Relaxed structures from a DFT study of interstitial O in a stack of amorphous Ta2O5 between TiN(001) electrodes with 5.2 more O per nm²

They can include metastable forms and reference structures, such as a clean host or a free molecule. Learned potentials proposed many of the starting structures, and made any amorphous part.

A periodic cell (N65O113Ta40Ti65), relaxed in r2SCAN:
283
Lattice="10.79 0 0 0 10.79 0 -1.1909 1.031 29.9205" pbc="T T T"
Ti 9.662 1.368 0.017
Ti 10.465 7.924 -0.003
Ti 7.151 2.932 0.097
Ti 0.61 3.809 0.074
Ti 6.365 7.153 0.063
Ti 1.343 10.447 0.084
N 5.072 2.545 0.241
N 2.628 4.235 0.205
N 0.114 5.898 0.235
N 4.245 6.748 0.24
N 8.424 7.526 0.223
N 7.581 0.888 0.262
N 0.986 1.744 0.274
N 9.25 3.365 0.276
N 6.784 5.037 0.262
N 1.811 8.402 0.268
N 5.954 9.236 0.261
N 10.087 10.032 0.274
N 3.43 0.111 0.368
Ti 5.528 0.502 0.362
N 5.52 0.497 2.303
N 9.681 1.325 2.298
Ti 0.984 1.756 2.329
Ti 5.047 2.624 2.344
N 7.172 2.981 2.277
Ti 9.269 3.409 2.324
N 0.552 3.823 2.273
Ti 2.617 4.23 2.3
N 4.686 4.652 2.29
Ti 6.781 5.082 2.299
N 8.843 5.469 2.303
Ti 0.115 5.891 2.298
N 2.197 6.305 2.295
Ti 4.26 6.702 2.29
N 6.348 7.125 2.27
Ti 8.43 7.543 2.307
N 10.503 7.957 2.282
Ti 1.81 8.363 2.312
N 3.862 8.794 2.319
Ti 5.935 9.151 2.349
N 8.013 9.613 2.278
Ti 10.086 10.03 2.319
N 1.364 10.451 2.294
Ti 3.407 0.092 2.368
Ti 7.636 0.887 2.351
N 3.028 2.167 2.357
Ti 5.53 0.502 4.391
N 7.605 0.912 4.44
Ti 9.671 1.339 4.421
N 0.954 1.742 4.437
Ti 7.185 3.005 4.364
N 9.251 3.403 4.448
Ti 0.521 3.836 4.422
N 2.622 4.235 4.423
Ti 4.709 4.643 4.447
Ti 8.827 5.465 4.437
N 0.122 5.889 4.423
N 4.277 6.716 4.431
Ti 6.342 7.119 4.412
N 8.424 7.541 4.434
Ti 10.509 7.946 4.443
N 1.783 8.377 4.421
N 5.941 9.203 4.443
Ti 8.031 9.61 4.404
N 10.085 10.039 4.437
Ti 1.36 10.435 4.43
Ti 3.047 2.159 4.506
N 5.117 2.577 4.455
N 6.766 5.057 4.461
Ti 2.207 6.316 4.459
Ti 3.847 8.79 4.465
N 3.444 10.867 4.462
N 5.53 0.498 6.535
Ti 7.61 0.815 6.481
O 7.182 3.014 6.525
Ti 2.609 4.227 6.547
Ti 0.072 5.881 6.54
Ti 4.312 6.691 6.548
Ti 1.773 8.399 6.52
Ti 10.073 10.075 6.546
N 9.679 1.337 6.554
Ti 0.965 1.723 6.557
N 3.046 2.15 6.637
Ti 5.077 2.568 6.583
Ti 9.324 3.4 6.577
N 0.534 3.815 6.578
N 4.713 4.637 6.604
Ti 6.774 5.158 6.633
N 8.824 5.473 6.573
N 2.197 6.305 6.587
N 6.351 7.132 6.59
Ti 8.396 7.563 6.588
N 10.488 7.972 6.576
N 3.865 8.785 6.578
Ti 5.96 9.196 6.571
N 8.018 9.622 6.553
N 1.368 10.452 6.575
Ti 3.471 10.874 6.56
N 7.614 0.962 8.39
N 0.988 1.737 8.613
N 9.245 3.399 8.598
N 2.615 4.212 8.581
N 0.095 5.897 8.597
N 4.274 6.697 8.638
N 8.407 7.545 8.635
N 1.764 8.377 8.558
N 5.957 9.231 8.606
N 10.063 10.084 8.647
N 3.452 10.881 8.633
Ti 3.041 2.123 8.67
N 5.17 2.554 8.656
N 6.761 5.101 8.695
Ti 2.201 6.301 8.737
Ti -0.256 7.981 8.736
Ti 3.815 8.764 8.723
Ti 0.554 3.838 8.826
Ti 1.339 10.474 8.932
Ti 5.595 0.494 9.038
Ti 9.642 1.322 9.025
Ti 4.65 4.61 8.996
Ti 7.264 2.97 9.095
Ti 8.834 5.578 9.127
Ti 6.278 7.175 9.078
Ti 8.024 9.681 9.077
N 7.646 0.956 9.769
O 3.614 8.82 10.532
O 0.583 3.826 10.599
O 2.193 6.157 10.629
O -0.244 8.018 10.559
O 4.316 4.292 10.75
O 1.606 10.47 10.683
O 10.139 1.52 10.85
O 7.6 3.499 10.808
O 6.117 7.421 10.825
O 5.206 10.987 10.773
O 9.004 5.927 10.876
O 7.883 9.283 10.853
O 3.206 1.748 11.152
Ta 3.441 10.448 11.427
Ta 0.236 2.597 12.073
Ta 9.844 7.289 12.097
Ta 3.979 3.094 12.29
Ta 6.7 8.721 12.259
O 5.799 2.756 12.431
Ta 2.172 5.695 12.374
Ta 7.579 3.51 12.681
O 1.996 3.714 12.657
O 4.749 9.466 12.688
O 9.585 3.485 12.807
O 0.354 6.079 12.819
O 2.899 7.246 13.039
O 8.162 7.695 12.958
O -0.107 8.803 12.974
O 0.83 1.164 13.208
O 2.552 10.042 13.206
O 7.067 10.332 13.245
O 4.095 4.966 13.303
O 6.977 5.145 13.306
O 5.621 7.541 13.667
O 3.845 2.024 13.993
Ta 0.631 10.18 13.982
O 7.728 2.225 14.076
Ta 3.751 8.587 14.141
O 9.529 10.778 14.144
Ta 5.529 5.759 14.502
Ta 7.844 11.245 14.72
O 1.694 8.508 14.924
O 5.6 3.941 15.366
O 4.154 6.868 15.462
O 4.229 9.753 15.563
O 5.987 1.021 15.735
Ta 4.547 2.409 15.659
O 7.01 6.3 15.832
O 9.705 7.917 15.784
O 7.214 9.651 15.793
O 0.511 10.445 15.894
O 3.049 3.493 16.152
O 0.959 5.81 16.209
O 8.858 1.035 16.527
Ta 0.81 7.645 16.456
Ta 7.958 8.034 16.5
O 0.543 2.684 16.606
Ta 5.363 10.283 17.073
Ta 0.063 1.018 17.155
O 5.713 8.367 17.242
O 4.139 1.321 17.337
Ta 1.733 4.28 17.274
O 2.508 7.999 17.329
O 7.61 3.306 17.478
O 5.284 5.42 17.532
Ta 4.112 6.985 17.55
Ta 7.092 5.117 17.725
O 8.39 6.536 17.874
O 2.865 5.554 18.004
O 8.507 8.978 18.004
O 6.706 11.148 18.236
O 1.532 11.249 18.224
Ta 8.049 1.641 18.321
O 0.095 7.788 18.259
O 4.09 10.069 18.632
O 2.467 2.956 18.736
O 0.423 4.392 18.739
O 9.845 1.201 18.795
Ta 3.103 1.089 19.138
O 4.517 7.505 19.28
Ta 9.33 7.773 19.383
O 7 5.12 19.546
O 7.965 2.418 20.07
O 7.374 7.957 20.163
O 4.644 1.32 20.334
Ta 1.176 3.623 20.285
Ta 3.621 8.835 20.326
O 9.188 6.284 20.476
O 1.856 1.838 20.749
O 2.527 10.427 20.659
O 9.617 9.075 20.794
O 2.378 4.819 20.933
O 7.046 10.647 21.113
O -0.476 3.449 21.22
Ta 7.201 6.294 21.188
O 2.686 7.493 21.154
O 5.322 5.987 21.394
O 4.821 9.233 21.63
Ta 8.489 3.095 21.794
Ta 8.041 9.242 21.834
Ta 5.616 0.906 21.962
O 7.912 4.784 22.239
Ta 3.55 5.917 22.156
O 6.669 2.331 22.335
Ta 2.048 11.533 22.438
O 7.422 7.607 22.638
O 3.962 1.456 22.909
O 3.969 4.339 23.13
O 0.392 11.045 23.065
O 1.789 5.926 23.209
O 9.138 2.162 23.299
O 1.784 2.44 23.325
O 8.754 10.12 23.314
O 4.171 7.279 23.395
O 2.835 9.978 23.439
O 5.809 10.426 23.511
Ta 4.437 9.129 23.752
Ta 3.329 2.966 24.344
Ta 9.677 11.482 24.38
Ta 1.382 5.902 24.958
O 0.459 7.628 24.991
O 5.149 3.051 25.271
O 2.44 4.261 25.35
O -0.258 5.047 25.432
O 0.276 1.371 25.556
O 4.63 8.757 25.597
O 8.331 1.222 25.742
O 3.007 1.463 25.657
O 9.568 9.993 25.845
O 7.864 4.265 25.853
O 5.495 5.93 25.953
O 2.659 6.887 26.003
O 1.331 9.837 26.292
Ta 6.08 4.183 26.352
O 9.215 7.213 26.394
Ta -0.068 8.571 26.508
Ta 9.159 5.426 26.708
Ta 4.342 7.203 26.711
Ta 1.669 11.675 26.797
Ta 8.794 11.199 27.392
O 1.891 2.526 28.02
O 7.641 6.015 28.041
O 0.798 7.626 28.026
O 5.851 3.756 28.12
O 3.697 5.871 28.11
O 9.372 9.254 28.135
O 7.085 10.711 28.086
O -0.064 11.463 28.121
O 8.564 2.197 28.172
O -0.625 4.84 28.163
O 5.049 8.162 28.175
O 2.727 10.548 28.17
Ti 1.861 3.074 29.689
Ti 7.622 6.403 29.748
Ti 3.489 5.67 29.838
Ti 1.019 7.411 29.787
Ti 2.696 9.938 29.805
Ti 6.794 10.672 29.892

A periodic cell (N65O112Ta40Ti65), relaxed in r2SCAN:
282
Lattice="10.79 0 0 0 10.79 0 -1.1909 1.031 29.9205" pbc="T T T"
Ti 9.64 1.38 0.007
Ti 10.436 7.931 -0.001
Ti 7.126 2.941 0.092
Ti 0.59 3.819 0.072
Ti 6.351 7.163 0.061
Ti 1.324 10.459 0.089
N 5.049 2.555 0.239
N 2.606 4.241 0.195
N 0.086 5.909 0.227
N 4.221 6.757 0.231
N 8.4 7.539 0.222
N 7.554 0.899 0.273
N 0.959 1.756 0.267
N 9.225 3.374 0.276
N 6.766 5.044 0.262
N 1.791 8.415 0.257
N 5.934 9.246 0.259
N 10.059 10.048 0.269
N 3.41 0.123 0.358
Ti 5.499 0.514 0.366
N 5.5 0.513 2.312
N 9.65 1.338 2.302
Ti 0.952 1.769 2.326
N 3.006 2.18 2.345
Ti 5.034 2.631 2.339
N 7.151 2.991 2.289
Ti 9.232 3.416 2.327
N 0.526 3.835 2.264
Ti 2.603 4.241 2.295
N 4.667 4.662 2.276
Ti 6.757 5.086 2.299
N 8.816 5.48 2.303
Ti 0.091 5.901 2.286
N 2.174 6.318 2.273
Ti 4.241 6.718 2.278
N 6.327 7.137 2.265
Ti 8.404 7.553 2.307
N 10.477 7.971 2.269
Ti 1.788 8.378 2.296
N 3.84 8.807 2.303
Ti 5.914 9.169 2.349
N 7.988 9.628 2.285
Ti 10.058 10.051 2.315
N 1.338 10.466 2.278
Ti 3.383 0.11 2.363
Ti 7.612 0.905 2.359
Ti 5.511 0.523 4.41
Ti 9.628 1.353 4.437
N 0.931 1.76 4.425
Ti 7.142 2.998 4.38
N 9.223 3.414 4.443
Ti 0.498 3.856 4.403
N 2.598 4.251 4.403
Ti 4.689 4.652 4.426
Ti 8.803 5.469 4.433
N 0.093 5.907 4.395
Ti 2.18 6.343 4.431
N 4.253 6.728 4.415
Ti 6.32 7.115 4.404
N 8.395 7.558 4.419
Ti 10.481 7.963 4.424
N 1.759 8.399 4.391
Ti 3.829 8.816 4.447
N 5.92 9.215 4.43
Ti 7.993 9.653 4.415
N 10.056 10.057 4.421
Ti 1.341 10.451 4.404
N 7.573 0.926 4.475
Ti 3.031 2.165 4.478
N 5.087 2.591 4.495
N 6.743 5.064 4.464
N 3.426 10.881 4.45
Ti 0.875 1.728 6.5
Ti 9.332 3.441 6.539
Ti 2.585 4.28 6.5
Ti 0.043 5.911 6.488
N 2.158 6.346 6.541
Ti 4.282 6.68 6.525
Ti 8.381 7.564 6.533
N 10.466 7.999 6.55
Ti 1.753 8.433 6.468
Ti 5.927 9.2 6.529
Ti 10.059 10.091 6.507
N 1.346 10.476 6.543
Ti 3.458 10.897 6.537
N 5.524 0.491 6.551
Ti 7.616 0.8 6.624
N 9.624 1.358 6.597
N 2.987 2.179 6.587
N 0.51 3.85 6.552
N 4.686 4.659 6.552
Ti 6.731 5.18 6.636
N 8.791 5.487 6.565
N 6.325 7.134 6.583
N 3.838 8.799 6.551
N 8.001 9.63 6.572
Ti 5.027 2.605 6.68
N 5.786 2.334 8.533
N 1.737 8.432 8.527
N 0.91 1.742 8.588
Ti 2.864 2.139 8.575
N 9.3 3.465 8.593
N 2.502 4.33 8.575
N 0.07 5.94 8.57
N 4.222 6.731 8.627
N 8.386 7.576 8.619
N 5.933 9.189 8.583
N 3.443 10.935 8.605
N 7.708 0.825 8.665
N 6.818 5.078 8.729
Ti 2.068 6.411 8.687
Ti -0.285 8.047 8.689
Ti 3.813 8.757 8.68
N 10.082 10.079 8.653
N 4.633 2.949 8.819
Ti 0.503 3.901 8.815
Ti 1.362 10.445 8.926
Ti 5.572 0.353 8.978
Ti 9.742 1.286 8.988
Ti 6.296 7.169 9.02
Ti 8.037 9.605 8.996
Ti 7.444 3.189 9.097
Ti 8.884 5.659 9.076
Ti 4.248 4.8 9.304
O -0.306 8.045 10.538
O 3.653 8.823 10.495
O 0.687 3.784 10.611
O 2.059 6.372 10.55
O 1.641 10.453 10.68
O 5.246 11.026 10.721
O 10.082 1.529 10.793
O 6.169 7.41 10.788
O 7.76 9.481 10.767
O 7.709 3.157 10.867
O 9.032 5.857 10.856
O 3.782 4.531 11.099
O 3.207 1.675 11.367
Ta 3.472 10.419 11.438
Ta 0.24 2.592 12.079
Ta 9.916 7.203 12.053
Ta 2.288 5.636 12.216
Ta 6.713 8.697 12.225
O 5.713 2.897 12.384
Ta 3.866 3.006 12.532
Ta 7.566 3.45 12.716
O 0.449 6.009 12.717
O 4.773 9.421 12.672
O 9.59 3.441 12.835
O 1.924 3.688 12.817
O 8.212 7.698 12.834
O 3.002 7.139 12.996
O -0.058 8.723 12.994
O 0.809 1.102 13.142
O 2.579 9.996 13.199
O 7.015 5.114 13.33
O 7.079 10.281 13.257
O 4.157 4.869 13.55
O 5.67 7.493 13.662
Ta 0.659 10.124 13.956
O 7.661 2.158 14.057
O 9.55 10.732 14.131
O 3.898 1.96 14.156
Ta 3.776 8.529 14.152
Ta 5.572 5.732 14.54
Ta 7.872 11.169 14.734
O 1.772 8.446 14.914
O 5.766 3.918 15.507
O 4.213 6.883 15.502
O 4.305 9.706 15.55
O 6.046 0.968 15.789
Ta 4.668 2.421 15.8
O 9.772 7.878 15.792
O 7.289 9.581 15.783
O 7.082 6.277 15.882
O 0.563 10.407 15.865
O 3.159 3.507 16.224
O 1.013 5.778 16.219
O 8.912 0.999 16.513
Ta 0.869 7.608 16.467
Ta 8.036 7.988 16.527
O 0.621 2.662 16.579
Ta 0.122 0.997 17.122
Ta 5.396 10.237 17.113
Ta 1.78 4.263 17.295
O 2.551 7.997 17.348
O 5.765 8.353 17.285
O 4.231 1.347 17.423
O 7.668 3.256 17.514
O 5.325 5.419 17.579
Ta 4.149 6.968 17.583
Ta 7.138 5.076 17.716
O 8.455 6.482 17.901
O 2.893 5.55 18.043
O 8.581 8.936 18.026
O 6.773 11.075 18.248
O 1.592 11.233 18.185
Ta 8.107 1.587 18.331
O 0.153 7.722 18.272
O 4.103 10.053 18.638
O 0.447 4.367 18.738
O 9.92 1.188 18.772
O 2.492 2.942 18.763
Ta 3.119 1.081 19.175
O 4.55 7.508 19.309
Ta 9.389 7.713 19.406
O 7.049 5.078 19.545
O 8.002 2.334 20.084
O 7.423 7.91 20.159
Ta 1.18 3.607 20.299
Ta 3.624 8.826 20.34
O 4.66 1.275 20.361
O 9.232 6.239 20.512
O 2.513 10.409 20.655
O 1.867 1.822 20.757
O 9.666 9.031 20.803
O 2.379 4.805 20.95
O 7.058 10.585 21.145
O -0.471 3.424 21.225
Ta 7.218 6.252 21.184
O 2.701 7.477 21.163
O 5.336 5.96 21.391
O 4.806 9.264 21.65
Ta 8.494 3.056 21.803
Ta 8.085 9.193 21.84
Ta 5.625 0.846 21.993
O 7.907 4.742 22.245
Ta 3.566 5.899 22.167
O 6.684 2.276 22.338
Ta 2.048 11.511 22.449
O 7.448 7.568 22.636
O 3.965 1.429 22.922
O 3.977 4.323 23.137
O 0.387 11.034 23.062
O 1.804 5.927 23.215
O 9.145 2.147 23.312
O 1.785 2.423 23.324
O 8.771 10.086 23.323
O 4.199 7.266 23.396
O 2.817 9.957 23.452
O 5.803 10.4 23.563
Ta 4.423 9.114 23.784
Ta 3.326 2.946 24.35
Ta 9.676 11.462 24.392
Ta 1.373 5.891 24.959
O 0.45 7.62 24.993
O 5.145 3.036 25.275
O 2.428 4.245 25.343
O -0.273 5.041 25.428
O 0.275 1.361 25.547
O 4.585 8.748 25.624
O 8.328 1.221 25.743
O 3.001 1.455 25.666
O 7.852 4.261 25.848
O 9.551 9.989 25.854
O 5.477 5.918 25.951
O 2.642 6.868 26.009
O 1.312 9.835 26.298
Ta 6.071 4.176 26.353
O 9.196 7.213 26.388
Ta -0.08 8.562 26.51
Ta 9.143 5.426 26.701
Ta 4.322 7.177 26.732
Ta 1.658 11.673 26.807
Ta 8.78 11.198 27.397
O 1.87 2.535 28.013
O 7.617 6.012 28.033
O 0.778 7.622 28.025
O 5.834 3.754 28.122
O 3.683 5.868 28.119
O 9.35 9.258 28.136
O 7.061 10.72 28.085
O -0.086 11.474 28.116
O 8.534 2.206 28.168
O -0.647 4.844 28.16
O 5.046 8.157 28.177
O 2.714 10.552 28.168
Ti 1.837 3.086 29.683
Ti 7.6 6.405 29.739
Ti 0.999 7.422 29.791
Ti 2.677 9.947 29.808
Ti 3.464 5.674 29.857
Ti 6.767 10.686 29.885
